Relaxed structures: Cd0.25Mg0.75S0.0625Te0.9375/MgTe on CdTe(001)

Each layer is strained to the substrate's lattice, and an alloy is one quasirandom cell.

Bulk Cd0.25Mg0.75S0.0625Te0.9375, strained in its (001) plane (4 Cd, 12 Mg, 1 S and 15 Te atoms), relaxed in r2SCAN+rVV10:
32
Lattice="9.232 0 0 0 9.232 0 0 0 12.5231" pbc="T T T"
Mg 4.619 4.623 0.799
Cd 9.183 4.614 0.826
Cd 9.085 0.004 0.926
Mg 4.806 9.23 0.945
Te 2.335 9.231 2.343
S 6.879 0.008 2.38
Te 2.322 4.627 2.368
Te 6.872 4.625 2.434
Mg 6.919 2.115 3.755
Mg 6.92 7.14 3.751
Mg 2.31 2.305 3.894
Mg 2.308 6.94 3.926
Te 4.652 2.279 5.416
Te 9.192 2.313 5.391
Te 9.182 6.915 5.395
Te 4.661 6.953 5.416
Cd -0.001 0 7.02
Mg 4.615 0 7.02
Mg 4.642 4.615 6.966
Mg 9.228 4.613 7.008
Te 2.326 4.638 8.588
Te 6.924 4.617 8.59
Te 2.333 9.188 8.617
Te 6.895 9.219 8.624
Cd 2.34 2.289 10.218
Mg 6.917 2.309 10.151
Mg 2.312 6.922 10.249
Mg 6.915 6.909 10.187
Te 4.684 2.273 11.826
Te 9.187 2.279 11.764
Te 4.644 6.964 11.809
Te 9.198 6.954 11.766

A superlattice of the two layers (6 Cd, 42 Mg, 2 S and 46 Te atoms), relaxed in r2SCAN:
96
Lattice="9.232 0 0 0 9.232 0 0 0 37.8799" pbc="T T T"
Mg 4.634 4.617 0.722
Cd 9.196 4.615 0.76
Mg 4.819 0.001 0.9
Cd 9.093 0.001 0.867
Te 2.347 0 2.304
S 6.882 0.002 2.336
Te 2.341 4.617 2.32
Te 6.877 4.615 2.371
Mg 6.91 2.108 3.719
Mg 6.911 7.127 3.71
Mg 2.313 2.299 3.876
Mg 2.313 6.936 3.879
Te 4.654 2.281 5.397
Te 9.184 2.312 5.361
Te 4.659 6.95 5.389
Te 9.181 6.916 5.355
Mg 4.641 4.618 6.958
Mg 9.209 4.615 6.976
Mg 4.618 9.23 6.998
Cd 9.227 9.23 7.005
Te 2.315 4.644 8.564
Te 6.918 4.619 8.583
Te 2.338 9.194 8.602
Te 6.887 9.229 8.619
Cd 2.339 2.297 10.218
Mg 6.905 2.317 10.163
Mg 2.327 6.925 10.232
Mg 6.903 6.914 10.178
Te 4.681 2.276 11.846
Te 9.182 2.286 11.772
Te 4.645 6.964 11.82
Te 9.203 6.952 11.754
Mg 4.632 4.627 13.346
Cd 9.196 4.622 13.372
Mg 4.815 9.227 13.492
Cd 9.095 9.231 13.457
Te 2.345 0.001 14.897
Te 2.335 4.621 14.935
S 6.882 9.231 14.927
Te 6.88 4.621 14.988
Mg 6.914 2.102 16.308
Mg 6.916 7.137 16.312
Mg 2.307 2.293 16.476
Mg 2.306 6.946 16.485
Te 4.658 2.275 17.985
Te 9.179 2.271 17.968
Te 4.659 6.959 17.988
Te 9.178 6.963 17.974
Mg 4.648 4.615 19.536
Mg 9.192 4.615 19.525
Mg 4.616 0.002 19.602
Mg 9.224 0.003 19.594
Te 2.301 4.617 21.095
Te 2.301 0.001 21.174
Te 6.923 0.001 21.191
Te 6.924 4.616 21.166
Mg 2.304 2.326 22.735
Mg 2.304 6.908 22.735
Mg 6.923 2.314 22.761
Mg 6.923 6.92 22.76
Te 0.005 2.314 24.341
Te 4.607 2.314 24.339
Te 0.005 6.919 24.341
Te 4.607 6.919 24.338
Mg 0.001 0 25.928
Mg 4.612 0 25.928
Mg -0.001 4.617 25.936
Mg 4.613 4.617 25.935
Te 2.306 0 27.523
Te 6.923 0.001 27.523
Te 2.306 4.617 27.524
Te 6.922 4.617 27.525
Mg 2.306 2.309 29.113
Mg 6.924 2.31 29.12
Mg 2.306 6.924 29.114
Mg 6.924 6.923 29.12
Te 0.004 2.315 30.711
Te 4.61 2.315 30.706
Te 0.004 6.918 30.712
Te 4.61 6.918 30.706
Mg 0.005 0.001 32.294
Mg 4.61 0.001 32.285
Mg 0.015 4.617 32.319
Mg 4.6 4.617 32.311
Te 2.312 0.001 33.887
Te 6.919 0.001 33.862
Te 6.919 4.617 33.88
Te 2.312 4.617 33.952
Mg 2.33 2.275 35.521
Mg 6.903 2.302 35.457
Mg 6.905 6.931 35.457
Mg 2.329 6.958 35.522
Te 9.199 2.271 37.042
Te 9.199 6.962 37.044
Te 4.651 2.256 37.104
Te 4.651 6.978 37.104
